Relaxed point defects in CuLi3Nb4La8O24 (P-1)

Each is one defect in a periodic cell, named by the atoms that it adds and removes. Nearby atoms may have rearranged, and its site needn't be the most stable one. Unless it was free, the lattice is the bulk crystal's, which may come from another functional.

One O vacancy (Cu2La16Li6Nb8O47, charge +2), loosely relaxed in r2SCAN:
79
Lattice="-7.8254 8.0908 0.0028 -0.3321 -8.0443 -7.9454 -8.0769 -0.0352 7.9445" pbc="T T T"
La -2.04 -5.863 -5.952
O -3.985 -4.468 -5.912
La -5.973 -1.837 -5.862
O -7.906 -0.506 -5.854
O -6.171 -3.629 -4.316
O -3.806 -2.088 -4.347
O -10.066 0.44 -4.348
O -7.649 1.931 -4.334
Nb -4.239 -4.016 -3.974
Li -8.248 -3.93 -3.964
Li -8.027 3.949 -3.972
Nb -8.16 0.024 -3.924
O -2.295 -4.391 -3.651
O -4.676 -5.955 -3.589
O -6.216 -0.389 -3.586
O -8.583 -1.893 -3.504
La -6.53 -6.22 -2.065
O -4.449 -3.578 -2.035
La -6.417 -2.189 -1.975
O -8.398 0.534 -1.967
La -6.188 1.765 -2.003
La -10.372 1.938 -2.038
O -7.768 -4.26 -1.939
La -10.357 -2.314 -1.91
La -2.342 -2.273 -1.936
O -3.566 -0.229 -1.927
O -7.498 3.761 -1.92
O -11.447 -0.222 -1.831
O -14.161 -0.44 -0.537
O -10.166 -4.505 -0.373
O -6.009 -0.402 -0.401
O -12.361 1.868 -0.402
O -4.418 1.949 -0.368
O -9.905 3.638 -0.368
O -8.329 5.991 -0.404
O -8.59 -2.148 -0.321
Nb -12.383 -0.072 -0.099
Nb -8.22 -4.086 0.017
Cu -8.052 0.014 0.029
Nb -4.066 0.007 0
Cu -0.106 0.023 -0.041
Li -11.998 4.048 0.04
Li -3.938 4.004 -0.016
Nb -7.969 4.065 0.01
O -7.802 -6.019 0.318
O -11.635 -1.84 0.345
O -6.292 -3.657 0.424
O -3.717 -1.929 0.354
O -2.144 0.408 0.435
O -6.041 4.469 0.432
O -7.676 2.136 0.458
O -12.63 0.236 1.842
O -4.579 0.241 1.925
O -8.705 -3.891 1.959
La -5.906 -1.845 1.982
O -7.99 -0.537 1.985
La -13.916 2.289 2.022
La -5.796 2.292 1.952
O -8.465 4.357 1.957
La -9.759 6.349 1.992
La -10.02 -1.946 2.09
La -9.755 2.324 2.089
O -11.79 3.533 2.057
O -7.593 1.909 3.538
O -10.044 0.448 3.561
O -13.95 4.463 3.625
O -11.566 5.973 3.552
Nb -8.135 0.004 3.946
Li -4.037 -0.011 3.902
Li -12.128 -0.008 3.958
Nb -12.011 4.078 3.982
O -6.213 -0.461 4.285
O -10.08 3.603 4.296
O -8.635 -1.918 4.374
O -12.507 2.134 4.372
O -8.339 0.559 5.849
La -14.326 5.78 5.817
La -10.362 1.836 5.936
O -12.231 4.548 5.908

One O vacancy (Cu2La16Li6Nb8O47, charge +1, atomic moments summing to 0.6 μB), loosely relaxed in r2SCAN:
79
Lattice="-7.8254 8.0908 0.0028 -0.3321 -8.0443 -7.9454 -8.0769 -0.0352 7.9445" pbc="T T T"
La -2.033 -5.846 -5.949
O -4 -4.489 -5.906
La -5.934 -1.835 -5.888
O -7.887 -0.518 -5.878
O -3.792 -2.091 -4.362
O -10.062 0.427 -4.372
O -7.666 1.936 -4.376
O -6.167 -3.621 -4.329
Li -8.265 -3.969 -3.971
Nb -4.237 -4.021 -3.965
Nb -8.149 0.02 -3.954
Li -8.023 3.984 -3.964
O -4.683 -5.95 -3.577
O -2.3 -4.403 -3.624
O -6.213 -0.383 -3.592
O -8.597 -1.897 -3.523
La -6.51 -6.266 -2.022
O -4.462 -3.543 -2.038
La -2.329 -2.282 -1.953
La -6.449 -2.18 -1.987
O -8.383 0.541 -2.011
La -6.211 1.752 -1.977
La -10.371 1.9 -2.006
O -7.753 -4.284 -1.93
La -10.378 -2.295 -1.927
O -11.513 -0.229 -1.881
O -3.529 -0.234 -1.924
O -7.492 3.771 -1.926
O -14.096 -0.415 -0.493
O -10.17 -4.493 -0.388
O -8.572 -2.133 -0.367
O -5.984 -0.404 -0.43
O -12.42 1.906 -0.406
O -4.412 1.947 -0.37
O -9.907 3.633 -0.377
O -8.327 5.981 -0.41
Nb -12.273 -0.04 -0.057
Nb -8.234 -4.067 0.02
Nb -4.073 0.004 -0.004
Cu -0.107 0.029 -0.023
Li -12.019 4.045 0.028
Li -3.948 4.011 -0.017
Nb -7.977 4.051 0.013
Cu -8.289 0.052 0.058
O -11.692 -1.887 0.345
O -7.828 -5.999 0.352
O -6.301 -3.652 0.437
O -3.711 -1.932 0.367
O -2.14 0.413 0.445
O -7.623 2.12 0.402
O -6.038 4.486 0.416
O -8.739 -3.842 1.949
O -12.623 0.246 1.882
O -4.577 0.243 1.927
O -8.473 4.321 1.945
La -5.882 -1.857 1.996
O -7.907 -0.551 2.015
La -13.913 2.284 2.012
La -9.792 2.263 2.038
La -5.804 2.283 1.96
La -9.753 6.339 1.987
La -10.033 -1.855 2.051
O -11.792 3.528 2.058
O -7.617 1.909 3.519
O -10.028 0.415 3.56
O -13.947 4.461 3.629
O -11.549 5.958 3.55
Li -4.024 -0.006 3.924
Li -12.13 -0.012 3.962
Nb -8.109 0 3.951
Nb -12.013 4.054 3.989
O -6.187 -0.435 4.335
O -10.084 3.602 4.319
O -8.613 -1.917 4.388
O -12.499 2.127 4.389
O -8.327 0.555 5.868
La -10.343 1.829 5.945
O -12.233 4.553 5.91
La -14.297 5.811 5.868

One La vacancy (Cu2La15Li6Nb8O48, charge -3), loosely relaxed in r2SCAN:
79
Lattice="-7.8254 8.0908 0.0028 -0.3321 -8.0443 -7.9454 -8.0769 -0.0352 7.9445" pbc="T T T"
La -5.923 -1.811 -5.973
La -1.93 -5.835 -5.926
O -3.967 -4.554 -5.893
O -7.851 -0.452 -5.904
O -6.137 -3.591 -4.38
O -3.757 -2.104 -4.396
O -7.671 1.929 -4.416
O -10.072 0.583 -4.238
Li -8.238 -3.883 -4.054
Li -12.001 -0.044 -4.057
Nb -4.239 -4.052 -3.966
Nb -8.24 -0.098 -4.035
Li -4.093 0.017 -3.982
Li -7.981 4.021 -3.937
O -2.293 -4.413 -3.592
O -6.237 -0.386 -3.617
O -4.72 -5.915 -3.503
O -8.519 -1.924 -3.405
O -4.439 -3.491 -2.053
O -8.364 0.558 -2.082
La -10.416 -2.312 -1.956
La -2.326 -2.27 -1.968
La -6.393 -2.122 -1.977
La -6.232 1.74 -2.008
La -10.291 1.865 -2.002
O -7.454 3.772 -1.951
La -6.536 -6.396 -1.915
O -7.652 -4.283 -1.907
O -3.54 -0.25 -1.933
O -11.543 -0.229 -1.908
O -8.167 5.967 -0.593
O -10.142 -4.409 -0.455
O -14.002 -0.448 -0.491
O -5.98 -0.337 -0.464
O -8.604 -2.084 -0.396
O -12.527 1.939 -0.374
O -4.482 1.952 -0.38
O -9.894 3.678 -0.369
Nb -8.206 -4.018 -0.006
Nb -12.14 0.021 -0.005
Li -3.986 4 -0.042
Nb -7.988 4.088 0.032
Li -4.195 -3.956 0.063
Cu -8.157 0.028 0.068
Nb -4.042 -0.046 0.061
O -11.748 -1.927 0.347
O -3.844 -1.932 0.29
O -2.191 0.71 0.287
O -7.563 2.12 0.258
O -7.844 -5.918 0.396
O -5.965 4.516 0.353
Cu -8.574 7.567 0.369
O -6.309 -3.556 0.455
O -10.228 0.494 0.466
O -8.776 -3.776 1.929
O -12.684 0.211 1.923
O -4.601 0.278 1.944
La -5.842 2.341 1.888
O -8.219 4.169 1.927
La -10.025 -1.759 2.003
La -13.948 2.241 2.049
La -9.769 2.294 2.034
O -11.822 3.513 2.04
La -5.821 -1.855 2.062
O -7.831 -0.619 2.058
O -7.618 1.856 3.438
O -10.043 0.393 3.507
O -13.961 4.385 3.607
O -11.728 5.97 3.739
Nb -11.975 4.074 3.938
Nb -8.131 -0.002 3.983
O -12.486 2.091 4.348
O -10.063 3.613 4.287
O -8.634 -1.922 4.381
O -6.232 -0.427 4.428
O -8.411 0.639 5.82
O -12.179 4.393 5.934
La -14.184 5.774 5.924
La -10.466 1.86 5.975

One Cu vacancy (CuLa16Li6Nb8O48, charge -1), loosely relaxed in r2SCAN:
79
Lattice="-7.8254 8.0908 0.0028 -0.3321 -8.0443 -7.9454 -8.0769 -0.0352 7.9445" pbc="T T T"
La -1.933 -5.855 -5.969
La -5.921 -1.807 -5.976
O -3.977 -4.553 -5.9
O -7.88 -0.566 -5.826
O -6.146 -3.602 -4.364
O -3.761 -2.107 -4.383
O -10.054 0.429 -4.382
O -7.655 1.936 -4.423
Nb -4.223 -4.041 -3.983
Nb -8.135 0.009 -3.957
O -2.291 -4.434 -3.62
O -6.203 -0.351 -3.552
O -4.72 -5.932 -3.528
O -8.576 -1.89 -3.465
O -8.388 0.615 -2.051
O -4.425 -3.512 -2.049
La -10.411 -2.292 -1.97
La -2.321 -2.253 -1.988
La -6.421 -2.205 -2.012
La -6.202 1.772 -1.988
La -10.38 1.884 -2.009
La -6.545 -6.384 -1.892
O -7.745 -4.303 -1.927
O -11.588 -0.23 -1.925
O -3.539 -0.218 -1.93
O -7.488 3.772 -1.931
O -14.023 -0.455 -0.467
O -5.992 -0.41 -0.476
O -10.184 -4.456 -0.41
O -8.632 -2.092 -0.392
O -12.529 1.93 -0.357
O -4.447 1.961 -0.375
O -9.928 3.575 -0.379
O -8.384 5.92 -0.399
Nb -8.235 -4.018 0.003
Li -4.204 -4.039 -0.003
Nb -12.154 -0.01 -0.007
Cu -8.117 0.004 -0.003
Nb -4.083 0.025 0.003
Nb -7.999 4.026 -0.002
O -7.851 -5.911 0.396
O -6.306 -3.563 0.375
O -11.784 -1.948 0.371
O -3.705 -1.917 0.353
O -7.604 2.101 0.393
O -6.05 4.468 0.406
O -10.244 0.419 0.475
O -2.213 0.462 0.464
O -8.746 -3.76 1.93
O -12.695 0.228 1.928
O -4.646 0.238 1.923
O -8.489 4.314 1.928
La -9.687 6.392 1.892
La -5.858 -1.873 2.008
La -10.03 -1.76 1.99
O -7.846 -0.603 2.048
La -9.813 2.218 2.009
La -13.915 2.26 1.98
La -5.823 2.3 1.964
O -11.81 3.523 2.046
O -7.655 1.901 3.467
O -11.516 5.943 3.523
O -10.031 0.365 3.552
O -13.941 4.441 3.616
Li -8.242 -4.057 3.97
Li -12.156 -0.012 3.971
Nb -8.099 0.001 3.953
Li -4.038 -0.019 3.97
Li -7.95 4.028 3.973
Nb -12.009 4.053 3.981
O -8.577 -1.926 4.421
O -6.181 -0.419 4.38
O -12.475 2.119 4.379
O -10.087 3.612 4.362
O -8.354 0.576 5.824
O -12.256 4.563 5.898
La -10.314 1.819 5.971
La -14.298 5.865 5.965
Li -11.989 4.01 7.944

One Nb vacancy (Cu2La16Li6Nb7O48, charge -5), loosely relaxed in r2SCAN:
79
Lattice="-7.8254 8.0908 0.0028 -0.3321 -8.0443 -7.9454 -8.0769 -0.0352 7.9445" pbc="T T T"
O -7.981 -0.286 -6.136
O -3.902 -4.567 -5.88
La -6.196 -1.572 -5.808
La -1.722 -6.006 -5.721
O -6.131 -3.553 -4.427
O -7.536 2.215 -4.356
O -3.597 -2.138 -4.328
O -10.312 0.528 -4.294
Li -4.396 -7.922 -3.999
Nb -4.224 -4.02 -3.974
Li -4.055 -0.12 -3.945
O -4.85 -5.902 -3.615
O -8.738 -2.163 -3.586
O -5.965 -0.479 -3.645
O -2.316 -4.487 -3.517
La -6.386 1.506 -2.312
La -6.726 -2.039 -2.221
O -4.546 -3.473 -2.066
La -10.089 1.625 -2.128
La -6.48 -6.322 -1.96
La -10.376 -2.22 -2.022
O -7.728 -4.347 -1.915
La -2.37 -2.371 -1.923
O -11.657 -0.201 -1.922
O -3.44 -0.25 -1.913
O -7.418 3.724 -1.903
O -8.299 0.344 -1.805
O -10.193 -4.414 -0.486
O -14.056 -0.441 -0.486
O -4.564 1.89 -0.464
O -8.272 5.947 -0.528
O -8.64 -2.134 -0.399
O -5.901 -0.628 -0.426
O -9.89 3.576 -0.448
O -12.585 1.942 -0.327
Cu -0.184 -0.077 -0.162
Li -4.281 -4.146 -0.063
Nb -8.264 -4.036 0
Nb -12.175 0.006 0.003
Nb -4.06 0.004 0
Nb -7.972 4.047 0.002
Li -12.243 -3.927 0.063
Cu -7.935 0.082 0.162
O -11.764 -1.928 0.331
O -7.882 -5.94 0.396
O -2.219 0.634 0.425
O -6.332 -3.662 0.484
O -3.558 -1.884 0.464
O -10.296 0.454 0.495
O -7.669 2.148 0.533
O -6.053 4.521 0.451
O -8.797 -3.731 1.914
La -5.779 -1.896 1.945
O -12.697 0.215 1.927
O -4.679 0.252 1.913
La -5.747 2.375 1.923
O -8.524 4.374 1.908
La -10.043 -1.755 1.959
La -13.972 2.24 2.029
La -9.795 2.268 1.992
O -11.839 3.562 2.036
O -7.825 -0.623 2.062
La -9.557 6.589 2.314
O -10.005 0.384 3.524
O -7.617 1.89 3.488
O -11.546 5.952 3.62
O -13.923 4.524 3.663
Li -8.036 4.017 3.934
Nb -8.095 -0.015 3.973
Li -15.982 4.044 4.015
Nb -12.011 4.03 3.975
O -12.473 2.108 4.328
O -10.096 3.537 4.284
O -6.188 -0.413 4.424
O -8.576 -1.92 4.457
O -8.369 0.594 5.883
O -12.178 4.501 5.913
La -10.42 1.864 6.001
La -14.22 5.793 5.954

One interstitial O atom (Cu2La16Li6Nb8O49, charge -2), loosely relaxed in r2SCAN:
81
Lattice="-7.8254 8.0908 0.0028 -0.3321 -8.0443 -7.9454 -8.0769 -0.0352 7.9445" pbc="T T T"
La -5.98 -1.812 -5.963
La -2.058 -5.839 -5.944
O -4.053 -4.557 -5.9
O -7.928 -0.507 -5.852
O -3.769 -2.12 -4.434
O -10.096 0.458 -4.357
O -7.697 1.975 -4.427
O -6.187 -3.571 -4.338
Li -8.205 -4.003 -3.982
Nb -4.289 -3.993 -3.97
Li -4.081 0.003 -3.961
Li -8.028 4.014 -3.977
Nb -8.15 0.071 -3.912
O -6.231 -0.353 -3.656
O -4.733 -5.952 -3.574
O -2.329 -4.431 -3.624
O -8.647 -1.829 -3.447
O -4.43 -3.539 -2.053
O -8.409 0.71 -2.071
La -6.483 -6.346 -1.958
La -2.214 -2.303 -2.018
O -3.602 -0.334 -1.993
La -10.427 1.929 -2.005
La -6.145 1.963 -2.016
O -7.663 -4.287 -1.863
La -10.407 -2.375 -1.894
La -6.439 -2.074 -1.938
O -11.584 -0.288 -1.939
O -7.537 3.879 -1.93
O -6.137 0.073 -0.749
O -14.024 -0.437 -0.467
O -8.07 6.048 -0.464
O -10.203 -4.465 -0.388
O -12.501 1.891 -0.418
O -4.411 1.888 -0.353
O -9.849 3.627 -0.405
O -8.551 -2.163 -0.346
Nb -4.217 -0.239 -0.076
Nb -8.233 -4.125 0.04
Li -4.239 -3.707 0.043
Nb -12.134 -0.026 -0.028
Cu -0.376 -0.043 -0.028
Cu -8.065 0.102 -0.007
Li -3.941 4.003 0.036
Nb -7.962 4.129 0.041
O -5.286 -1.951 0.09
O -2.962 -1.87 0.139
O -11.75 -1.971 0.317
O -8.017 -6.081 0.403
O -10.225 0.442 0.443
O -2.259 0.587 0.383
O -5.983 4.422 0.413
O -7.631 2.214 0.481
O -6.419 -3.995 0.725
O -4.6 0.025 1.882
O -12.657 0.154 1.904
La -5.737 2.152 1.888
O -8.504 4.43 1.945
O -8.841 -3.756 1.955
La -10.018 -1.736 1.964
O -7.878 -0.456 2.027
La -13.95 2.158 2
La -9.737 2.241 1.978
O -11.752 3.536 2.052
La -9.799 6.435 2.105
La -6.098 -1.975 2.179
O -7.614 1.943 3.49
O -10.037 0.382 3.564
O -13.945 4.271 3.718
O -11.63 5.914 3.663
Nb -8.138 0.065 3.978
Nb -11.966 3.967 3.969
Li -11.91 8.02 4.026
O -8.476 -1.904 4.316
O -12.419 2.029 4.336
O -6.181 -0.359 4.397
O -10.061 3.607 4.388
O -8.367 0.591 5.864
O -12.245 4.383 5.941
La -14.182 5.841 5.927
La -10.471 1.78 6.094

One interstitial Li atom (Cu2La16Li7Nb8O48, charge +1), loosely relaxed in r2SCAN:
81
Lattice="-7.8254 8.0908 0.0028 -0.3321 -8.0443 -7.9454 -8.0769 -0.0352 7.9445" pbc="T T T"
Li -4.235 -3.989 -7.914
La -1.977 -5.825 -5.866
O -4.008 -4.503 -5.884
La -5.838 -1.936 -5.877
O -7.851 -0.619 -5.816
O -7.606 1.913 -4.355
O -6.157 -3.677 -4.273
O -3.768 -2.127 -4.337
O -10.007 0.417 -4.321
Li -8.277 -3.994 -3.955
Li -12.153 0.049 -3.963
Nb -4.228 -4.09 -3.948
Nb -8.085 -0.003 -3.92
Li -4.092 0.019 -3.918
O -4.644 -5.993 -3.568
O -2.289 -4.451 -3.585
O -8.56 -1.904 -3.451
O -6.173 -0.387 -3.488
La -6.453 -6.291 -1.988
O -4.46 -3.585 -2.018
La -2.361 -2.359 -2.013
La -6.427 -2.233 -1.966
O -8.366 0.54 -1.998
La -10.336 1.841 -1.958
La -6.192 1.801 -1.994
O -7.757 -4.291 -1.862
La -10.384 -2.19 -1.905
O -11.652 -0.21 -1.866
O -3.471 -0.213 -1.914
O -7.451 3.809 -1.936
Cu -0.801 -0.269 -0.663
O -14.125 -0.331 -0.544
O -5.942 -0.437 -0.409
O -4.398 1.947 -0.39
O -9.886 3.62 -0.401
O -8.305 5.963 -0.403
O -10.186 -4.441 -0.332
O -8.641 -2.106 -0.301
O -12.515 1.992 -0.333
Nb -8.251 -4.039 0.047
Cu -8.002 -0.019 0.007
Nb -4.055 -0.005 -0.014
Nb -7.949 4.036 0
Li -11.998 4.055 0.007
Nb -12.208 0.06 0.061
O -3.643 -1.924 0.341
O -6.319 -3.557 0.444
O -7.601 2.119 0.369
O -6.016 4.439 0.422
O -7.85 -5.954 0.496
O -11.884 -1.886 0.471
O -10.329 0.439 0.535
O -2.131 0.452 0.54
Li -15.273 0.332 0.726
O -12.959 0.29 1.901
O -4.562 0.253 1.921
La -5.807 2.269 1.946
O -8.447 4.326 1.925
O -8.726 -3.785 1.998
La -10.028 -1.775 2.005
La -5.862 -1.804 2.025
O -7.866 -0.54 2.045
La -9.775 2.26 2.014
La -9.718 6.333 2.003
La -13.867 2.488 2.074
O -11.73 3.648 2.07
O -10.05 0.398 3.539
O -7.641 1.928 3.467
O -11.518 6.044 3.608
O -13.9 4.523 3.654
Nb -8.128 0.036 3.937
Li -8.235 -4.012 4.005
Nb -11.944 4.151 4.004
O -10.039 3.701 4.345
O -8.585 -1.875 4.447
O -6.207 -0.378 4.358
O -12.453 2.194 4.377
O -8.349 0.756 5.82
La -10.406 1.96 5.946
O -12.171 4.567 5.938
La -14.212 5.885 5.93

One interstitial La atom (Cu2La17Li6Nb8O48, charge +3), loosely relaxed in r2SCAN:
81
Lattice="-7.8254 8.0908 0.0028 -0.3321 -8.0443 -7.9454 -8.0769 -0.0352 7.9445" pbc="T T T"
Li -4.306 -4.011 -7.862
La -1.963 -5.761 -5.971
O -3.889 -4.314 -5.89
La -5.9 -1.719 -5.902
O -7.861 -0.352 -5.946
O -7.612 2.064 -4.492
O -10.019 0.508 -4.387
O -6.086 -3.573 -4.286
O -3.791 -2.047 -4.154
Nb -8.059 0.214 -4.077
Nb -4.13 -4.016 -3.942
Li -8.371 -3.745 -3.901
Li -4.047 0.017 -3.893
O -2.21 -4.36 -3.675
O -6.241 -0.419 -3.705
Li -12.206 0.005 -3.724
O -4.629 -5.93 -3.607
O -8.725 -1.808 -3.574
La -6.199 -2.275 -2.114
O -8.26 0.967 -2.074
O -7.732 -4.239 -1.978
O -4.306 -3.68 -1.963
La -10.371 2.049 -1.958
La -6.131 2.112 -1.98
La -6.408 -6.311 -1.896
La -10.668 -2.539 -1.868
La -2.285 -2.236 -1.859
Cu -8.716 -0.812 -1.894
O -11.383 -0.202 -1.833
O -3.507 -0.248 -1.843
O -7.604 3.964 -1.821
O -5.951 -0.319 -0.828
O -10.165 -4.474 -0.405
O -8.672 -2.044 -0.431
O -13.947 -0.324 -0.394
O -12.406 1.955 -0.315
O -4.377 2.003 -0.262
O -9.902 3.634 -0.2
O -8.365 6.094 -0.199
Nb -8.197 -4.016 -0.046
Nb -12.054 0.001 0.033
Nb -4.145 0.04 0.039
Cu -0.265 0.08 -0.036
Li -11.992 4.042 0.053
Nb -8.018 4.181 0.142
O -7.837 -5.927 0.31
O -6.302 -3.563 0.333
O -7.326 2.326 0.283
O -11.779 -1.95 0.354
O -3.776 -1.867 0.53
La -7.783 0.133 0.493
O -6.042 4.64 0.471
O -10.129 0.443 0.618
O -2.252 0.429 0.571
O -5.2 0.217 1.727
O -8.731 -3.784 1.866
La -13.902 2.197 1.908
O -12.542 0.246 1.967
La -5.737 2.52 2.03
La -5.71 -2.103 2.14
O -11.948 3.691 2.093
O -8.47 4.302 2.076
La -10.16 -1.941 2.157
La -9.976 2.28 2.187
La -9.741 6.406 2.152
O -7.885 -1.149 2.35
O -7.732 1.557 2.958
O -10.008 0.357 3.727
O -14.019 4.33 3.805
O -11.624 5.929 3.774
Li -16.052 4.109 4.042
Nb -8.095 -0.071 4.053
Nb -12.108 3.945 4.061
O -12.424 2.022 4.309
O -10.144 3.588 4.395
O -6.151 -0.304 4.545
O -8.551 -1.917 4.686
O -8.267 0.666 5.913
La -10.333 1.772 6.013
O -12.408 4.3 6.015
La -14.272 5.92 6.074

One interstitial Cu atom (Cu3La16Li6Nb8O48, charge +1), loosely relaxed in r2SCAN:
81
Lattice="-7.8254 8.0908 0.0028 -0.3321 -8.0443 -7.9454 -8.0769 -0.0352 7.9445" pbc="T T T"
Li -4.22 -4.015 -7.928
La -1.998 -5.814 -5.921
O -3.945 -4.419 -5.879
La -5.9 -1.803 -5.928
O -7.883 -0.513 -5.885
O -7.673 1.957 -4.482
O -10.069 0.423 -4.393
O -6.119 -3.56 -4.29
O -3.75 -2.026 -4.345
Nb -8.144 0.069 -3.997
Li -7.972 4.058 -3.952
Li -8.267 -4.022 -3.947
Nb -4.163 -3.922 -3.947
Li -12.173 -0.019 -3.934
O -4.663 -5.878 -3.579
O -2.255 -4.367 -3.6
O -6.238 -0.353 -3.552
O -8.623 -1.847 -3.502
O -8.381 0.808 -2.122
La -6.47 -6.297 -2.006
O -4.396 -3.513 -2.01
La -10.483 -2.389 -2.025
La -6.446 -2.217 -2.02
La -6.142 1.779 -1.969
La -10.454 1.981 -1.998
O -7.767 -4.312 -1.948
La -2.268 -2.241 -1.905
O -11.594 -0.239 -1.926
O -3.488 -0.225 -1.877
O -7.434 3.794 -1.873
Cu -8.937 -0.296 -0.702
O -5.926 -0.41 -0.534
O -10.186 -4.498 -0.397
O -8.634 -2.153 -0.418
O -14.074 -0.437 -0.434
O -12.52 1.933 -0.394
O -9.876 3.646 -0.359
O -4.399 1.952 -0.305
O -8.318 5.982 -0.312
Nb -8.247 -4.065 -0.001
Cu -16.12 -0.021 0.013
Nb -12.184 -0.022 -0.028
Li -12.006 4.059 0.024
Nb -7.938 4.066 0.041
Nb -4.005 0.03 0.059
O -11.781 -1.942 0.337
O -7.888 -5.981 0.363
O -6.315 -3.646 0.4
O -3.691 -1.928 0.436
O -6.004 4.499 0.441
O -10.267 0.442 0.518
O -2.131 0.43 0.483
O -7.57 2.154 0.479
Cu -7.216 0.288 0.727
O -8.752 -3.795 1.917
O -12.689 0.226 1.911
O -4.633 0.234 1.946
La -13.92 2.242 1.94
La -10.032 -1.785 1.998
O -11.79 3.526 2.046
O -8.43 4.31 1.988
La -9.713 6.302 2.035
La -5.749 -1.987 2.051
La -9.739 2.214 2.052
La -5.707 2.396 2.07
O -7.811 -0.789 2.155
O -9.953 0.347 3.576
O -7.563 1.846 3.558
O -13.929 4.362 3.648
O -11.531 5.891 3.622
Nb -8.048 -0.073 4.039
Li -12.112 -0.014 3.98
Nb -12.013 3.924 3.983
O -10.066 3.565 4.332
O -6.123 -0.432 4.432
O -12.431 2.027 4.367
O -8.514 -1.961 4.518
O -8.317 0.502 5.927
O -12.237 4.411 5.918
La -10.285 1.801 5.979
La -14.18 5.801 5.951

O in place of one Li atom (Cu2La16Li5Nb8O49, charge -1), loosely relaxed in r2SCAN:
80
Lattice="-7.8254 8.0908 0.0028 -0.3321 -8.0443 -7.9454 -8.0769 -0.0352 7.9445" pbc="T T T"
O -3.978 -4.599 -5.925
La -5.946 -1.868 -5.92
O -7.91 -0.565 -5.852
La -1.9 -5.836 -5.837
O -6.185 -3.695 -4.358
O -3.8 -2.18 -4.371
O -7.604 1.843 -4.422
O -10.048 0.419 -4.289
Nb -4.248 -4.093 -4.028
Nb -8.115 -0.02 -3.945
Li -4.107 -0.017 -3.93
O -4.759 -6.039 -3.66
O -6.19 -0.43 -3.558
O -2.401 -4.561 -3.538
O -8.597 -1.926 -3.506
La -6.464 -6.115 -2.032
O -4.574 -3.698 -2.044
La -10.417 -2.323 -1.981
La -6.428 -2.214 -1.985
O -8.34 0.575 -2.026
La -10.397 1.763 -1.977
La -6.205 1.839 -2.029
O -7.784 -4.194 -1.922
La -2.408 -2.516 -1.898
O -11.745 -0.312 -1.939
O -3.485 -0.339 -1.932
O -7.38 3.87 -1.854
O -10.218 -4.428 -0.485
O -14.199 -0.464 -0.452
O -8.651 -2.063 -0.367
O -5.936 -0.49 -0.414
O -12.599 1.911 -0.355
O -4.436 1.87 -0.398
O -9.882 3.525 -0.428
O -8.483 5.937 -0.198
Cu -8.045 0.001 -0.066
Li -12.257 -4.063 0.018
Nb -8.308 -4.006 0.033
Nb -4.011 -0.062 -0.031
Nb -12.299 -0.04 -0.025
Li -12.086 3.97 0.037
Nb -7.934 4.067 0.034
O -3.669 -2.019 0.312
O -6.353 -3.634 0.431
O -11.9 -1.97 0.366
O -10.369 0.409 0.408
O -7.607 2.114 0.402
O -6.009 4.439 0.447
O -7.962 -5.921 0.483
O -2.124 0.424 0.462
O -8.914 -3.696 1.865
La -10.082 -1.662 1.934
O -4.539 0.135 1.914
O -12.766 0.186 1.92
La -9.719 2.167 1.937
La -5.769 2.187 1.913
La -5.952 -1.837 2.001
O -7.861 -0.41 1.993
La -13.929 2.291 1.999
O -11.722 3.454 1.996
O -8.472 4.275 1.968
La -9.716 6.313 1.967
O -7.569 1.909 3.495
O -13.812 4.426 3.545
O -9.998 0.334 3.571
O -11.457 5.9 3.616
Li -4.028 -0.04 3.935
Nb -11.928 3.987 3.898
O -8.563 -2.139 4.017
Nb -8.063 0.07 3.97
Li -7.964 4.032 3.953
O -6.191 -0.541 4.243
O -12.474 2.055 4.348
O -10.017 3.536 4.282
O -8.524 -1.412 5.305
O -8.236 0.931 5.848
La -10.363 1.834 5.943
O -12.167 4.393 5.877
La -14.079 5.778 5.872
Cu -8.092 0.031 7.781

O in place of one Li atom (Cu2La16Li5Nb8O49, charge -3), loosely relaxed in r2SCAN:
80
Lattice="-7.8254 8.0908 0.0028 -0.3321 -8.0443 -7.9454 -8.0769 -0.0352 7.9445" pbc="T T T"
La -5.816 -1.837 -5.962
La -2.078 -5.811 -5.866
O -4.011 -4.382 -5.931
O -7.852 -0.524 -5.883
O -10.024 0.401 -4.366
O -7.647 1.963 -4.392
O -6.176 -3.703 -4.293
O -3.794 -2.034 -4.347
Nb -4.209 -3.94 -3.985
Nb -8.068 0.034 -3.994
O -4.523 -5.937 -3.699
O -2.285 -4.325 -3.577
O -6.173 -0.371 -3.554
O -8.58 -1.87 -3.515
La -6.426 -6.064 -2.29
O -4.557 -3.521 -2.095
O -8.339 0.569 -2.07
La -6.531 -2.213 -1.98
La -6.2 1.801 -1.966
La -10.311 1.878 -2.048
O -7.864 -4.283 -1.898
La -2.34 -2.337 -1.86
La -10.457 -2.197 -1.901
O -11.769 -0.154 -1.935
O -3.446 -0.188 -1.925
O -7.36 3.818 -1.924
O -9.744 3.694 -0.579
O -10.308 -4.327 -0.461
O -5.942 -0.438 -0.459
O -8.617 -2.081 -0.406
O -4.426 1.979 -0.362
O -8.297 5.983 -0.357
O -14.008 -1.012 -0.175
O -13.867 1.346 -0.221
Cu -15.765 0.245 -0.066
O -11.584 1.981 -0.148
Li -12.298 -3.931 -0.01
Cu -8.064 0.01 0.039
Nb -4.021 0.05 -0.025
Nb -12.248 0.088 -0.016
Nb -7.923 4.073 0.036
Nb -8.362 -4.01 0.065
O -7.594 2.097 0.347
O -11.73 -1.907 0.382
O -3.611 -1.858 0.374
O -6.466 -3.641 0.464
O -10.133 0.136 0.48
O -2.165 0.498 0.482
O -6.009 4.353 0.524
O -8.301 -5.892 0.594
La -10.051 2.172 1.687
O -4.582 0.264 1.907
La -13.936 2.334 1.863
La -5.789 2.312 1.917
O -8.584 4.276 1.909
O -8.884 -3.703 1.98
La -5.75 -1.9 1.977
La -10.082 -1.675 1.992
O -12.585 0.293 1.981
La -9.695 6.396 1.973
O -7.767 -0.618 2.089
O -11.872 3.57 2.147
O -9.976 0.514 3.533
O -7.53 1.944 3.543
O -11.527 5.993 3.541
O -13.951 4.522 3.652
Nb -8.087 0.036 3.925
Li -8.103 4.017 3.911
Li -8.209 -4.01 3.964
Li -12.123 0.045 3.985
Li -4.043 -0.03 3.957
Nb -12.009 4.055 4.041
O -6.142 -0.367 4.333
O -8.628 -1.823 4.496
O -12.416 2.153 4.503
O -10.091 3.745 4.453
O -8.228 0.628 5.877
O -12.28 4.646 5.935
La -14.288 5.921 5.897
La -10.219 1.884 5.966
